Relaxed surfaces of RhIn2Ga13O24 (P-1)

Miller indices refer to the conventional cell with roughly a = 7.6 Å, b = 7.7 Å, c = 17.0 Å, alpha = 72.0°, beta = 75.5°, gamma = 67.0°. A slab's termination, or an adsorbate's site, needn't be the most stable one. Unless it was free, the lattice is the bulk crystal's, which may come from another functional.

A (110) slab (52 Ga, 8 In, 96 O and 4 Rh atoms), relaxed in r2SCAN:
160
Lattice="8.524 0 0 0.9442 17.0236 0 0 0 24.7532" pbc="T T F"
O 0.994 1.274 7.193
O 7.582 7.542 7.244
O 1.541 9.891 7.245
O 7.989 15.985 7.211
O 5.261 0.908 7.308
O 7.667 3.197 7.265
O 1.512 5.333 7.331
O 8.224 11.769 7.34
O 1.906 13.734 7.342
O 4.124 15.829 7.336
In 7.396 1.077 7.434
Rh 1.207 3.313 7.41
O 3.243 3.499 7.363
O 5.398 5.551 7.392
O 3.712 7.394 7.358
O 5.798 9.469 7.355
O 3.65 11.953 7.418
O 5.823 14.006 7.41
In 7.934 9.651 7.498
Ga 3.46 5.448 7.633
Ga 5.655 7.506 7.626
Ga 1.677 11.811 7.618
Ga 6.063 15.963 7.604
Ga 3.871 13.889 7.661
Ga 2.069 0.075 8.114
Ga 8.787 6.438 8.148
Ga 9.21 14.904 8.115
Ga 4.26 2.194 8.214
Ga 6.549 4.338 8.215
Ga 2.582 8.637 8.152
Ga 4.755 10.72 8.262
Ga 7.018 12.858 8.251
O 1.79 16.061 9.04
O 1.352 7.611 9.08
O 3.119 1.138 9.232
O 5.422 3.247 9.23
O 7.699 5.385 9.218
O 3.637 9.66 9.301
O 5.917 11.763 9.279
O 8.134 13.928 9.285
O 1.163 3.243 9.372
O 3.409 5.464 9.537
O 5.731 7.515 9.527
O 1.639 11.747 9.512
O 6.138 16.011 9.497
O 7.443 1.065 9.553
O 7.959 9.618 9.617
O 3.836 13.938 9.568
Ga 8.531 2.24 10.44
Ga 2.266 4.315 10.406
Ga 6.252 0.08 10.537
Ga 4.561 6.51 10.522
Ga 2.731 12.818 10.526
Ga 5.018 14.98 10.532
Ga 6.756 8.629 10.578
Ga 9.029 10.757 10.576
Ga 3.196 1.119 11.193
Ga 5.448 3.193 11.179
In 1.461 7.496 11.206
Ga 5.95 11.75 11.241
Ga 8.146 13.849 11.248
In 1.879 15.993 11.15
O 3.387 3.15 11.315
O 7.383 3.378 11.289
Rh 7.658 5.385 11.278
Ga 3.717 9.644 11.267
O 3.968 16.225 11.345
O 1.152 1.145 11.413
O 5.141 1.284 11.35
O 5.603 5.275 11.438
O 1.156 5.409 11.366
O 3.545 7.731 11.39
O 5.655 9.825 11.41
O 3.895 11.664 11.394
O 7.879 11.933 11.365
O 6.113 13.797 11.438
O 1.56 13.909 11.414
O 7.827 7.438 11.535
O 1.668 9.652 11.509
O 8.24 15.885 11.476
O 2.992 1.164 13.244
O 5.357 3.377 13.218
O 7.529 0.99 13.344
O 7.581 5.54 13.315
O 3.508 9.67 13.34
O 5.888 11.954 13.277
O 4.044 13.93 13.34
O 8.015 14.042 13.315
O 1.115 3.084 13.363
O 3.504 5.406 13.387
O 1.273 7.666 13.439
O 8.043 9.531 13.403
O 1.636 11.614 13.409
O 6.249 15.906 13.388
O 1.709 16.175 13.359
Ga 0.944 1.171 13.486
In 3.2 3.319 13.547
Rh 5.526 5.431 13.475
O 5.801 7.437 13.464
Ga 5.982 13.99 13.506
Ga 8.178 16.089 13.513
Ga 7.736 7.623 13.574
Ga 1.464 9.696 13.56
In 3.725 11.846 13.603
Ga 4.155 0.058 14.177
Ga 6.428 2.186 14.175
Ga 8.624 4.305 14.231
Ga 6.932 10.735 14.216
Ga 9.11 12.859 14.222
Ga 2.874 15.021 14.227
Ga 2.394 6.501 14.348
Ga 4.653 8.576 14.313
O 5.226 1.197 15.137
O 7.453 3.3 15.226
O 1.251 5.351 15.216
O 5.741 9.75 15.2
O 1.768 13.901 15.185
O 3.966 16.092 15.241
O 7.99 11.828 15.256
O 3.497 7.572 15.381
O 1.023 1.155 15.453
O 5.485 5.431 15.535
O 7.762 7.568 15.523
O 1.541 9.678 15.521
O 5.995 13.911 15.468
O 8.211 16.076 15.474
O 3.308 3.204 15.673
O 3.814 11.778 15.713
Ga 8.429 0.095 16.491
Ga 6.635 6.477 16.538
Ga 8.924 8.622 16.54
Ga 7.111 14.98 16.503
Ga 2.078 2.179 16.601
Ga 4.397 4.377 16.605
Ga 2.591 10.74 16.639
Ga 4.918 12.934 16.638
Ga 7.529 3.31 17.127
Ga 1.2 5.368 17.12
Ga 8.065 11.876 17.149
Ga 1.733 13.95 17.093
Ga 3.927 16.028 17.135
In 5.25 1.164 17.255
Rh 3.453 7.502 17.343
In 5.788 9.739 17.319
O 8.306 13.833 17.343
O 1.954 15.886 17.335
O 7.386 1.346 17.398
O 0.948 3.421 17.395
O 7.786 5.264 17.361
O 3.148 5.482 17.422
O 1.417 7.317 17.391
O 7.923 9.907 17.445
O 1.48 12.01 17.417
O 3.698 14.105 17.412
O 5.905 16.07 17.413
O 3.119 0.924 17.509
O 5.602 3.273 17.509
O 5.518 7.619 17.488
O 6.139 11.854 17.542
O 3.666 9.541 17.561
